Relaxed structures from a DFT study of interstitial H in amorphous InGaZnO4 of low density (5.24 g/cm³)

They can include metastable forms and reference structures, such as a clean host or a free molecule. Learned potentials proposed many of the starting structures, and made any amorphous part.

A periodic cell (Ga24HIn24O96Zn24, charge +1), relaxed in HSE06:
169
Lattice="13.3354 0 0 0 13.3354 0 0 0 13.3354" pbc="T T T"
Ga 11.142 1.189 0.133
O -0.001 5.042 0.055
O 6.274 8.943 0.172
In 12.875 9.697 0.23
O 9.394 1.857 0.285
O 6.721 0.524 0.539
In 1.132 6.668 0.522
Zn 7.422 7.34 0.548
O 4.506 11.289 0.521
O 4.606 3.33 0.572
Ga 9.014 3.635 0.563
Ga 5.577 4.907 0.639
O 3.131 6.944 0.678
O 10.906 9.929 0.812
Zn 5.037 13.033 0.877
Zn 0.147 3.448 1.037
O 7.223 3.942 1.008
Zn 6.104 2.268 1.148
Ga 2.092 0.881 1.407
O 1.827 2.684 1.486
O 0.058 8.139 1.517
O 8.803 12.371 1.488
O 11.53 0.173 1.648
In 5.652 10.041 1.773
In 10.702 11.594 1.943
O 3.758 0.525 2.036
O 9.574 4.32 2.186
O 12.126 2.85 2.263
In 3.41 3.753 2.276
O 12.974 10.729 2.328
O 4.916 5.292 2.355
O 7.756 6.729 2.356
O 4.104 8.881 2.493
O 0.787 0.302 2.612
In 7.505 0.056 2.692
O 1.997 5.387 2.69
Ga 12.493 1.17 2.85
Zn 7.732 4.839 2.819
In 3.652 6.863 2.791
O 6.268 1.662 3.046
O 2.529 11.432 3.002
O 5.928 11.929 2.957
Ga 13.233 9.007 3.127
Ga 11.074 4.113 3.171
Ga 0.784 11.878 3.179
O 6.931 9.339 3.32
O 12.334 5.466 3.417
Ga 3.02 9.766 3.65
In 4.095 12.667 3.845
Ga 0.72 4.955 3.93
Ga 7.631 7.725 3.874
O 1.509 8.829 4.001
O 10.436 11.345 3.975
O 3.969 3.112 4.242
O 6.968 4.086 4.439
O 12.032 8.538 4.365
Ga 5.782 2.694 4.485
O 0.777 3.213 4.534
O 12.057 1.008 4.586
O 8.21 0.223 4.721
O 10.778 3.515 4.838
O 4.17 10.568 4.845
In 6.508 10.71 4.781
Zn 12.149 6.697 4.937
O 3.574 7.226 4.881
O 9.103 8.172 4.911
Zn 10.492 9.581 4.864
O 0.291 11.776 4.951
O 2.919 0.373 5.149
O 6.664 6.771 5.197
Ga 9.516 12.339 5.213
In 2.442 2.329 5.408
Zn 12.418 2.721 5.484
O 0.698 5.925 5.521
Zn 1.797 7.622 5.588
Ga 12.428 12.966 5.69
O 8.295 11.126 5.807
O 5.644 12.36 5.834
Ga 7.191 5.12 5.938
O 5.933 1.839 6.136
Zn 1.762 12.516 6.087
Ga 6.944 0.275 6.167
O 8.962 5.469 6.272
In 5.063 7.668 6.258
Ga 9.477 7.198 6.441
O 6.266 9.489 6.525
O 10.804 12.687 6.479
Zn 10.355 4.199 6.551
O 11.276 6.896 6.654
O 0.309 0.193 6.928
In 4.451 10.706 6.937
Zn 0.638 4.604 7.043
O 10.482 9.697 6.964
O 0.929 8.41 7.141
O 1.592 2.763 7.237
O 12.21 3.669 7.258
In 8.255 9.848 7.399
O 6.964 4.139 7.482
O 3.77 8.784 7.5
O 2.577 11.602 7.539
In 12.183 8.5 7.628
O 5.49 6.387 7.848
Zn 11.146 11.355 7.828
O 7.688 0.214 7.857
O 8.524 7.876 7.869
Zn 1.35 10.191 8.065
Ga 0.735 1.387 8.214
In 5.793 2.394 8.231
O 9.752 3.237 8.263
O 12.766 10.424 8.441
O 1.568 5.372 8.539
O 4.275 3.591 8.894
Ga 8.195 4.135 8.871
Zn 4.059 5.46 8.893
In 1.593 7.413 8.943
Ga 11.535 3.099 8.991
In 7.049 6.993 9.011
O 4.83 11.06 8.971
O 5.118 0.544 9.116
In 8.778 1.288 9.223
O 12.567 1.581 9.227
O 8.036 10.869 9.178
In 3.391 12.659 9.249
O 2.123 0.911 9.32
O 12.849 7.548 9.382
In 4.235 8.881 9.588
O 10.788 12.042 9.633
In 6.47 12.32 9.554
Zn 2.956 2.604 9.725
O 7.348 2.684 9.651
O 2.061 9.387 9.708
O 8.308 5.641 9.884
O 3.415 6.943 9.87
Zn 0.76 4.477 9.983
O 6.25 8.477 10.126
O 12.207 4.322 10.183
Zn 12.441 10.872 10.331
O 10.377 1.928 10.418
Ga 9.217 11.614 10.403
Zn 11.748 0.282 10.616
O 8.186 13.191 10.717
O 13.333 12.474 10.911
O 1.719 3.246 11.014
Ga 12.407 7.749 11.119
H 9.99 2.336 11.204
O 3.1 12.05 11.251
O 6.061 11.328 11.427
Zn 9.251 6.237 11.535
Zn 1.937 9.198 11.641
O 11.814 9.478 11.566
In 7.154 9.515 11.67
O 11.171 6.625 11.772
O 3.921 9.198 11.774
Zn 0.832 1.979 12.024
O 8.86 10.75 11.958
Ga 1.409 12.26 12.027
O 0.656 7.791 12.11
Ga 4.385 10.982 12.075
In 11.725 4.628 12.166
O 8.59 7.924 12.331
O 10.638 13.188 12.31
O 9.675 4.466 12.426
Zn 10.014 9.266 12.598
O 12.391 2.417 12.807
O 1.192 10.613 12.799
Zn 4.559 7.697 12.92
In 8.55 13.243 12.891
O 1.532 0.471 13.028
O 5.953 6.312 12.955

A periodic cell (Ga24HIn24O96Zn24, charge +1), relaxed in r2SCAN:
169
Lattice="13.3354 0 0 0 13.3354 0 0 0 13.3354" pbc="T T T"
Ga 11.132 1.213 0.091
O 13.3 5.041 0.057
O 6.207 8.933 0.115
In 12.904 9.579 0.253
O 9.37 1.773 0.353
O 6.743 0.481 0.544
O 4.655 3.296 0.543
Zn 7.383 7.368 0.549
O 4.415 11.315 0.483
Ga 9.032 3.566 0.63
Ga 5.632 4.878 0.631
In 1.115 6.611 0.617
O 3.129 6.915 0.628
O 10.943 9.912 0.842
Zn 0.169 3.374 0.907
Zn 5.035 13.034 0.854
O 7.246 3.905 1.076
Zn 6.123 2.229 1.174
Ga 2.045 0.886 1.351
O 1.812 2.681 1.522
O 8.859 12.316 1.496
O 11.581 0.178 1.59
O 0.098 8.119 1.65
In 5.572 10.045 1.716
O 3.723 0.523 1.98
In 10.783 11.595 1.993
In 3.428 3.739 2.221
O 12.174 2.872 2.267
O 9.602 4.208 2.292
O 4.935 5.281 2.333
O 7.766 6.73 2.331
O 4.011 8.888 2.447
O 12.933 10.746 2.425
O 0.792 0.31 2.641
In 7.53 0.016 2.67
O 1.996 5.387 2.665
In 3.667 6.852 2.748
Ga 12.496 1.184 2.846
Zn 7.805 4.855 2.848
O 5.908 11.923 2.903
O 2.493 11.423 3.028
O 6.262 1.606 3.072
Ga 11.16 4.126 3.214
Ga 13.198 9.027 3.225
O 6.864 9.354 3.249
O 12.402 5.521 3.344
Ga 0.763 11.903 3.268
Ga 2.977 9.746 3.671
Ga 7.577 7.76 3.821
In 4.082 12.668 3.803
Ga 0.737 4.903 3.92
O 10.447 11.393 4.034
O 4.023 3.112 4.187
O 1.44 8.924 4.159
O 6.955 4.106 4.427
Ga 5.812 2.703 4.472
O 11.997 8.521 4.473
O 11.952 1.029 4.57
O 0.816 3.172 4.56
O 8.184 0.226 4.736
O 3.493 7.227 4.836
O 4.193 10.515 4.817
In 6.481 10.696 4.758
Zn 12.154 6.638 4.923
O 8.996 8.359 4.864
Zn 10.468 9.63 4.857
O 11.092 3.718 4.992
O 0.246 11.851 5.047
O 2.911 0.338 5.144
O 6.542 6.867 5.137
Ga 9.467 12.338 5.268
In 2.533 2.316 5.363
O 9.018 5.612 5.546
Zn 12.523 2.631 5.612
O 0.696 5.84 5.558
Zn 1.747 7.577 5.607
O 5.565 12.411 5.742
Ga 12.367 13.05 5.747
Ga 7.239 5.263 5.812
O 8.254 11.1 5.844
Ga 6.884 0.272 6.146
O 6.026 1.945 6.202
In 4.934 7.725 6.24
Zn 1.686 12.645 6.178
Ga 9.412 7.248 6.275
Zn 10.405 4.613 6.469
O 6.18 9.518 6.55
O 11.187 6.765 6.626
O 10.75 12.708 6.552
In 4.384 10.776 6.906
O 0.248 0.428 6.95
Zn 0.904 4.509 7.037
O 10.421 9.603 6.986
O 0.858 8.308 7.166
O 2 2.831 7.264
In 8.162 9.752 7.419
O 12.742 3.12 7.53
O 3.59 8.886 7.465
O 7.139 4.78 7.573
In 12.123 8.421 7.601
O 2.508 11.647 7.554
O 8.387 7.717 7.731
Zn 11.108 11.278 7.78
O 7.617 13.304 7.809
O 5.093 6.555 7.944
Zn 1.396 10.108 7.981
Ga 0.757 1.664 8.226
O 10.098 3.993 8.216
In 5.731 2.429 8.277
O 12.776 10.407 8.355
O 1.636 5.353 8.614
Ga 8.414 4.273 8.862
In 6.899 6.772 8.898
Zn 3.813 5.474 8.988
In 1.484 7.409 9.037
O 4.789 11.075 8.954
In 8.739 1.094 9.084
Ga 11.607 3.112 9.057
O 4.385 3.667 9.136
O 5.152 0.57 9.165
In 3.38 12.701 9.244
O 2.18 0.987 9.295
O 7.524 2.713 9.286
O 8.032 10.715 9.262
O 12.741 7.543 9.424
In 4.201 8.803 9.535
In 6.46 12.255 9.536
O 10.812 11.927 9.623
O 10.497 1.744 9.651
O 1.957 9.409 9.734
O 13.01 1.663 9.799
Zn 3.032 2.618 9.876
O 8.197 5.65 10.049
O 6.23 8.399 10.027
Zn 0.834 4.463 10.111
O 3.26 6.966 10.073
O 12.274 4.377 10.231
Zn 12.392 10.678 10.216
Zn 11.608 0.351 10.401
Ga 9.23 11.546 10.415
O 8.195 13.14 10.686
O 1.825 3.29 11.169
Ga 12.314 7.721 11.175
O 3.057 12.034 11.239
O 13.128 12.268 11.244
O 6.048 11.301 11.414
Zn 0.594 1.888 11.606
Zn 9.166 6.245 11.613
In 7.134 9.464 11.579
O 11.742 9.475 11.573
Zn 1.935 9.131 11.664
O 3.907 9.177 11.733
O 11.087 6.626 11.858
O 8.829 10.818 12.039
Ga 4.368 10.95 12.042
H 12.446 12.331 11.953
In 11.659 4.609 12.193
O 0.542 7.853 12.232
Ga 1.483 12.197 12.189
O 10.725 13.222 12.198
O 8.566 7.982 12.358
O 9.621 4.5 12.536
Zn 9.97 9.302 12.67
O 12.347 2.455 12.774
O 5.975 6.291 12.936
Zn 4.546 7.646 12.851
O 1.255 10.547 12.908
In 8.576 13.144 12.877
O 1.407 0.499 12.978

A periodic cell (Ga24HIn24O96Zn24, charge +1), relaxed in HSE06:
169
Lattice="13.3354 0 0 0 13.3354 0 0 0 13.3354" pbc="T T T"
Ga 11.133 1.224 0.093
O 13.3 5.045 0.065
O 6.204 8.932 0.134
In 12.893 9.588 0.241
O 9.375 1.796 0.34
O 6.736 0.494 0.543
O 4.448 11.305 0.472
O 4.658 3.302 0.572
Ga 9.037 3.585 0.637
In 1.099 6.627 0.593
Zn 7.377 7.361 0.564
Ga 5.627 4.881 0.653
O 3.096 6.938 0.658
O 10.945 9.95 0.819
Zn 0.174 3.38 0.923
Zn 5.029 13.035 0.851
O 7.254 3.925 1.081
Zn 6.141 2.246 1.185
Ga 2.047 0.891 1.351
O 1.823 2.683 1.532
O 8.848 12.353 1.483
O 11.561 0.178 1.588
O 0.068 8.119 1.617
In 5.571 10.042 1.727
O 3.716 0.503 1.982
In 10.758 11.605 1.979
In 3.428 3.746 2.239
O 12.18 2.862 2.279
O 9.613 4.205 2.299
O 4.912 5.296 2.337
O 7.77 6.744 2.353
O 12.935 10.743 2.418
O 4.031 8.882 2.473
O 0.779 0.295 2.613
In 7.511 0.013 2.675
O 2.009 5.374 2.698
Ga 12.49 1.17 2.842
In 3.648 6.854 2.765
Zn 7.827 4.865 2.863
O 5.895 11.93 2.91
O 2.49 11.413 3.024
O 6.29 1.625 3.081
Ga 11.164 4.11 3.226
Ga 13.2 9.023 3.197
O 6.863 9.377 3.262
Ga 0.763 11.896 3.255
O 12.404 5.498 3.363
Ga 2.98 9.745 3.674
Ga 7.577 7.783 3.831
In 4.064 12.657 3.8
Ga 0.741 4.902 3.937
O 10.415 11.378 4.003
O 1.445 8.896 4.116
O 4.031 3.102 4.191
O 6.953 4.121 4.442
O 12.001 8.513 4.434
Ga 5.823 2.71 4.484
O 11.97 1.016 4.567
O 0.828 3.179 4.586
O 8.183 0.216 4.731
O 3.503 7.241 4.848
Zn 10.483 9.62 4.843
O 4.171 10.536 4.828
In 6.464 10.707 4.767
Zn 12.159 6.645 4.923
O 8.995 8.372 4.871
O 11.077 3.694 4.997
O 0.26 11.857 5.033
O 2.909 0.344 5.13
O 6.547 6.884 5.143
Ga 9.466 12.326 5.252
In 2.543 2.316 5.363
O 9.031 5.639 5.539
Zn 12.522 2.625 5.611
O 0.699 5.845 5.563
Zn 1.743 7.582 5.6
O 5.567 12.41 5.748
Ga 12.38 13.042 5.744
Ga 7.254 5.288 5.809
O 8.238 11.116 5.846
Ga 6.887 0.268 6.143
O 6.027 1.943 6.211
Zn 1.696 12.649 6.177
Ga 9.426 7.268 6.281
In 4.942 7.718 6.251
Zn 10.382 4.603 6.464
O 6.173 9.521 6.536
O 10.764 12.67 6.521
O 11.195 6.787 6.628
In 4.376 10.76 6.912
O 0.246 0.412 6.956
Zn 0.913 4.498 7.038
O 10.432 9.592 6.979
O 0.858 8.321 7.166
O 1.996 2.812 7.253
In 8.156 9.761 7.397
O 12.747 3.11 7.534
O 3.618 8.873 7.479
O 7.182 4.841 7.569
In 12.13 8.419 7.615
O 2.509 11.641 7.555
O 8.392 7.744 7.727
O 7.582 0.017 7.827
Zn 11.097 11.267 7.788
O 5.121 6.557 7.948
Zn 1.377 10.12 8.006
Ga 0.758 1.65 8.226
O 10.097 4.003 8.224
In 5.722 2.375 8.29
O 12.761 10.394 8.381
O 1.64 5.356 8.607
Ga 8.412 4.291 8.858
In 6.921 6.792 8.894
O 4.78 11.083 8.943
Ga 11.603 3.103 9.044
Zn 3.836 5.461 8.974
In 1.503 7.409 9.014
In 8.702 1.11 9.12
O 4.39 3.639 9.111
O 5.143 0.554 9.206
O 8.029 10.768 9.201
O 2.193 0.977 9.279
O 7.509 2.735 9.273
In 3.374 12.687 9.251
O 12.766 7.535 9.417
In 4.211 8.784 9.541
In 6.447 12.239 9.533
O 10.501 1.706 9.567
O 10.793 11.91 9.633
O 1.974 9.392 9.728
O 13.012 1.642 9.797
Zn 3.046 2.6 9.892
O 8.198 5.662 10.047
O 3.265 6.958 10.05
O 6.242 8.406 10.028
Zn 0.834 4.464 10.098
O 12.276 4.337 10.243
Zn 12.363 10.691 10.237
Zn 11.592 0.344 10.385
Ga 9.2 11.544 10.408
O 8.182 13.143 10.707
O 1.825 3.289 11.156
Ga 12.33 7.713 11.162
O 3.051 12.017 11.241
O 13.118 12.272 11.263
O 6.044 11.269 11.392
Zn 0.591 1.894 11.598
Zn 9.178 6.243 11.611
In 7.122 9.439 11.608
O 11.751 9.452 11.58
Zn 1.936 9.132 11.655
O 3.911 9.167 11.733
O 11.105 6.61 11.826
O 8.813 10.773 12.001
Ga 4.371 10.937 12.036
H 12.438 12.358 11.963
In 11.673 4.611 12.194
O 0.552 7.842 12.213
Ga 1.48 12.195 12.192
O 10.709 13.248 12.194
O 8.562 7.966 12.38
O 9.647 4.507 12.552
Zn 9.968 9.296 12.662
O 12.355 2.456 12.787
Zn 4.527 7.64 12.876
O 1.238 10.544 12.895
In 8.572 13.199 12.883
O 1.429 0.494 12.977
O 5.956 6.29 12.959

A periodic cell (Ga24HIn24O96Zn24, charge +1), relaxed in r2SCAN:
169
Lattice="13.3354 0 0 0 13.3354 0 0 0 13.3354" pbc="T T T"
In 12.787 9.535 0.108
O 6.148 8.926 0.167
O 1.166 13.135 0.332
Ga 11.216 1.479 0.362
O 4.556 3.273 0.444
O 9.382 1.873 0.501
Ga 5.516 4.872 0.539
O 6.789 0.493 0.622
Ga 8.888 3.64 0.594
In 1.071 6.611 0.566
O 3.085 6.948 0.63
Zn 7.312 7.322 0.553
O 4.399 11.295 0.564
O 10.912 9.938 0.875
O 7.095 3.909 1.023
Zn 5.144 12.95 0.977
H 12.901 13.194 1.06
Zn 6.015 2.218 1.191
O 1.803 2.528 1.359
Ga 2.158 0.719 1.519
O 12.092 0.137 1.578
O 0.134 8.21 1.558
O 9.033 12.506 1.636
In 5.582 10.025 1.799
O 11.773 2.68 1.992
In 10.883 11.626 2.041
O 3.863 0.523 2.109
In 3.342 3.72 2.129
O 9.395 4.401 2.196
O 4.847 5.248 2.268
O 7.607 6.721 2.356
O 13.008 10.84 2.391
O 4.012 8.875 2.497
O 1.908 5.359 2.556
In 3.615 6.837 2.748
In 7.599 0.106 2.76
Zn 7.552 4.835 2.848
O 5.989 11.93 2.944
O 1.028 0.472 3.045
Ga 12.842 1.571 2.984
Ga 10.944 4.044 3.034
O 6.284 1.665 3.092
O 2.533 11.448 3.105
O 12.188 5.445 3.239
Ga 13.21 9.092 3.153
O 6.898 9.329 3.312
Ga 0.804 11.958 3.335
Ga 0.549 4.879 3.698
Ga 2.994 9.752 3.727
Ga 7.582 7.715 3.881
In 4.17 12.634 3.928
O 0.485 3.023 4.062
O 3.876 3.038 4.071
O 1.439 8.9 4.108
O 10.539 11.406 4.081
O 11.957 8.528 4.309
O 11.996 1 4.54
Ga 5.676 2.673 4.505
O 6.778 4.13 4.48
O 8.247 0.252 4.813
O 10.695 3.555 4.757
Zn 12.029 6.652 4.802
O 3.496 7.196 4.848
In 6.57 10.693 4.803
O 9.049 8.219 4.914
Zn 10.469 9.609 4.907
O 4.235 10.5 4.871
In 2.235 2.154 4.955
O 0.27 11.782 5.097
O 6.578 6.813 5.21
O 3.001 0.304 5.285
O 0.599 5.804 5.333
Ga 9.559 12.371 5.307
Zn 12.225 2.676 5.513
Zn 1.695 7.506 5.523
Ga 12.416 13.042 5.745
O 8.365 11.088 5.821
O 5.664 12.374 5.807
Ga 7.062 5.147 5.985
O 8.859 5.483 6.143
Ga 6.938 0.311 6.215
O 5.903 1.863 6.184
In 4.98 7.735 6.235
Zn 1.735 12.537 6.205
Ga 9.419 7.183 6.405
Zn 10.272 4.26 6.497
O 11.23 6.863 6.57
O 6.281 9.521 6.595
O 10.831 12.718 6.614
O 1.623 2.922 6.739
Zn 0.583 4.63 6.947
O 0.306 0.346 6.974
O 10.513 9.719 7.016
In 4.485 10.779 6.975
O 0.885 8.26 7.126
O 12.128 3.691 7.151
O 3.702 8.863 7.475
In 8.283 9.847 7.457
O 6.868 4.212 7.571
In 12.147 8.447 7.626
O 2.566 11.606 7.617
O 5.409 6.459 7.85
O 7.695 0.119 7.883
O 8.533 7.849 7.888
Zn 11.247 11.355 7.926
Ga 1.053 1.67 7.97
Zn 1.418 10.066 7.966
O 9.708 3.408 8.244
In 5.749 2.411 8.315
O 12.855 10.383 8.49
O 1.453 5.242 8.558
Ga 11.513 3.095 8.925
Ga 8.159 4.153 8.938
Zn 4.113 5.466 8.966
In 7.003 7.016 9.019
In 1.516 7.277 8.968
O 4.826 11.096 9.031
O 2.382 1.16 9.129
O 5.174 0.557 9.212
In 8.894 1.265 9.164
O 13.311 2.44 9.203
O 4.317 3.626 9.187
O 8.028 10.771 9.306
In 3.403 12.732 9.289
O 12.769 7.495 9.411
O 10.856 1.435 9.608
O 7.408 2.613 9.646
In 4.171 8.878 9.577
O 2.011 9.284 9.649
In 6.525 12.347 9.614
O 3.365 6.914 9.906
O 10.909 11.729 9.858
Zn 0.563 4.298 9.952
O 8.199 5.659 9.968
Zn 2.982 2.748 10.117
O 11.972 4.41 10.176
O 6.161 8.472 10.172
Zn 12.551 10.597 10.414
Ga 9.233 11.507 10.507
O 8.329 13.172 10.745
Zn 11.505 0.078 10.823
O 0.126 13.174 10.877
Zn 0.241 1.736 11.023
Ga 12.252 7.615 11.137
O 1.584 3.175 11.328
O 3.007 12.167 11.321
O 5.998 11.376 11.488
Zn 9.149 6.217 11.615
Zn 1.831 9.137 11.553
O 11.562 9.312 11.555
In 7.088 9.545 11.694
O 3.775 9.264 11.789
O 11.064 6.564 11.949
O 0.572 10.652 12.039
Ga 1.287 12.37 12.041
O 8.786 10.798 12.131
Ga 4.302 11.038 12.099
In 11.605 4.534 12.212
O 0.505 7.847 12.187
O 8.492 7.936 12.377
O 9.526 4.451 12.452
O 12.378 2.444 12.567
O 10.726 13.317 12.575
Zn 9.902 9.248 12.727
O 5.882 6.308 12.888
Zn 4.495 7.724 12.889
In 8.651 13.279 12.979
Zn 0.87 3.268 13.221
O 0.055 4.989 13.24

A periodic cell (Ga24HIn24O96Zn24, charge +1), relaxed in HSE06:
169
Lattice="13.3354 0 0 0 13.3354 0 0 0 13.3354" pbc="T T T"
In 12.776 9.538 0.086
O 6.144 8.915 0.175
O 1.194 13.135 0.328
Ga 11.213 1.503 0.387
O 9.383 1.929 0.517
O 4.54 3.288 0.474
O 4.441 11.281 0.549
O 6.769 0.527 0.628
Ga 8.871 3.688 0.649
Ga 5.498 4.879 0.562
In 1.054 6.626 0.556
Zn 7.306 7.295 0.554
O 3.046 6.995 0.671
O 10.912 9.974 0.835
Zn 5.131 12.955 0.981
O 7.08 3.947 1.058
H 12.882 13.198 1.069
Zn 6.011 2.25 1.217
O 1.812 2.543 1.36
Ga 2.155 0.738 1.521
O 0.092 8.209 1.523
O 12.073 0.135 1.573
O 9.014 12.561 1.625
In 5.612 10.032 1.799
O 11.748 2.672 2.04
In 10.852 11.641 2.007
O 3.856 0.52 2.115
In 3.33 3.734 2.154
O 9.352 4.398 2.273
O 4.815 5.269 2.275
O 7.626 6.734 2.358
O 13.009 10.84 2.377
O 4.071 8.875 2.527
O 1.896 5.356 2.576
In 7.58 0.136 2.765
In 3.593 6.848 2.763
Zn 7.506 4.866 2.934
O 5.979 11.961 2.945
O 1.006 0.467 3.018
Ga 12.848 1.585 3.015
O 6.317 1.727 3.116
Ga 10.91 4.032 3.078
Ga 13.221 9.098 3.12
O 2.531 11.451 3.096
O 12.168 5.411 3.268
O 6.964 9.394 3.286
Ga 0.8 11.96 3.314
Ga 0.537 4.868 3.707
Ga 3.007 9.764 3.704
Ga 7.619 7.761 3.854
In 4.155 12.637 3.925
O 1.467 8.87 4.038
O 10.524 11.404 4.037
O 0.491 3.017 4.083
O 3.868 3.043 4.081
O 11.987 8.53 4.284
Ga 5.678 2.709 4.543
O 12.003 1.009 4.564
O 6.702 4.215 4.591
O 8.253 0.26 4.806
O 10.628 3.563 4.802
Zn 12.03 6.663 4.798
O 3.5 7.184 4.849
In 6.582 10.723 4.787
O 9.09 8.206 4.903
Zn 10.505 9.61 4.893
O 4.229 10.514 4.867
In 2.251 2.182 4.995
O 6.596 6.878 5.139
O 0.281 11.795 5.077
O 2.976 0.312 5.256
O 0.59 5.799 5.335
Ga 9.578 12.381 5.273
Zn 12.166 2.684 5.534
Zn 1.689 7.503 5.493
Ga 12.437 13.043 5.749
O 8.372 11.123 5.801
O 5.674 12.368 5.806
Ga 6.928 5.236 6.141
Ga 6.939 0.322 6.198
O 5.849 1.824 6.175
In 5.022 7.775 6.157
Zn 1.746 12.531 6.203
O 8.751 5.522 6.357
Ga 9.424 7.195 6.416
Zn 10.142 4.213 6.536
O 11.232 6.889 6.563
O 6.314 9.549 6.559
O 10.845 12.7 6.587
O 1.581 2.904 6.758
O 0.31 0.305 7.005
Zn 0.52 4.615 6.954
O 10.551 9.734 6.995
In 4.507 10.776 6.964
O 0.903 8.273 7.106
O 12.07 3.677 7.174
In 8.309 9.892 7.421
O 3.798 8.84 7.452
O 6.884 4.036 7.598
O 5.666 6.317 7.6
In 12.165 8.448 7.625
O 2.58 11.584 7.611
O 7.625 0.234 7.905
O 8.592 7.93 7.903
Zn 11.252 11.359 7.932
Ga 1.036 1.644 7.989
Zn 1.411 10.066 7.989
In 5.797 2.316 8.345
O 9.673 3.369 8.298
O 12.859 10.377 8.504
O 1.382 5.231 8.557
Zn 4.288 5.403 8.81
Ga 11.489 3.067 8.941
In 1.568 7.243 8.898
Ga 8.119 4.112 8.987
In 7.075 7.05 8.966
O 4.819 11.086 9.016
O 2.378 1.134 9.13
O 4.339 3.573 9.124
In 8.873 1.27 9.221
O 13.289 2.413 9.21
O 8.043 10.87 9.217
O 5.156 0.524 9.282
In 3.394 12.709 9.292
O 12.819 7.506 9.39
O 10.837 1.403 9.614
O 3.502 6.873 9.648
In 4.202 8.885 9.553
O 2.054 9.214 9.624
In 6.508 12.329 9.635
O 7.402 2.592 9.765
O 10.895 11.719 9.871
Zn 0.536 4.277 9.956
O 8.174 5.657 9.954
Zn 3 2.738 10.094
O 6.197 8.47 10.107
O 11.949 4.363 10.204
Zn 12.525 10.594 10.419
Ga 9.211 11.502 10.505
Zn 11.489 0.064 10.844
O 8.312 13.159 10.792
O 0.113 13.174 10.914
Zn 0.235 1.738 11.039
Ga 12.288 7.598 11.11
O 1.597 3.167 11.311
O 3.001 12.122 11.312
Zn 1.83 9.142 11.526
O 5.997 11.307 11.461
Zn 9.159 6.201 11.598
O 11.585 9.281 11.553
In 7.078 9.482 11.702
O 3.785 9.235 11.765
O 11.084 6.552 11.894
O 0.577 10.643 12.038
Ga 1.29 12.362 12.049
O 8.776 10.685 12.056
Ga 4.308 11.008 12.093
In 11.608 4.537 12.228
O 0.526 7.834 12.166
O 8.484 7.89 12.386
O 9.547 4.489 12.524
O 10.689 0.027 12.589
O 12.381 2.458 12.598
Zn 9.909 9.206 12.704
O 5.845 6.307 12.903
Zn 4.479 7.733 12.941
In 8.633 0.059 12.994
Zn 0.893 3.285 13.208
O 0.064 5.002 13.23
